Relaxed structures from a DFT study of the gas-phase reaction Si(CH3)3(OCH3) + SiH3OH → Si(CH3)3(OSiH3) + CH3OH; second reactant: a molecular model of a lone silanol, in its smallest model, surface modeled: silica

They can include metastable forms and fragments. Learned potentials proposed many of the starting structures.

The reactants' complex (4 C, 16 H, 2 O and 2 Si atoms, singlet), relaxed in ωB97X-D3(BJ):
24
pbc="F F F"
C -2.013 0.718 -0.584
H -1.681 0.605 -1.631
H -2.928 0.123 -0.445
H -2.253 1.779 -0.399
O -1.029 0.251 0.325
Si 0.536 0.849 0.326
C 1.4 -0.098 1.671
H 2.45 0.225 1.759
H 0.91 0.062 2.644
H 1.392 -1.179 1.46
C 0.495 2.68 0.682
H 1.52 3.082 0.737
H -0.036 3.238 -0.105
H -0.001 2.887 1.644
C 1.316 0.539 -1.34
H 2.369 0.866 -1.333
H 0.805 1.09 -2.145
H 1.299 -0.533 -1.593
O -1.349 -2.454 0.8
H -1.295 -1.479 0.814
Si -0.643 -3.141 -0.511
H -1.13 -2.536 -1.786
H -0.974 -4.587 -0.494
H 0.841 -2.987 -0.497
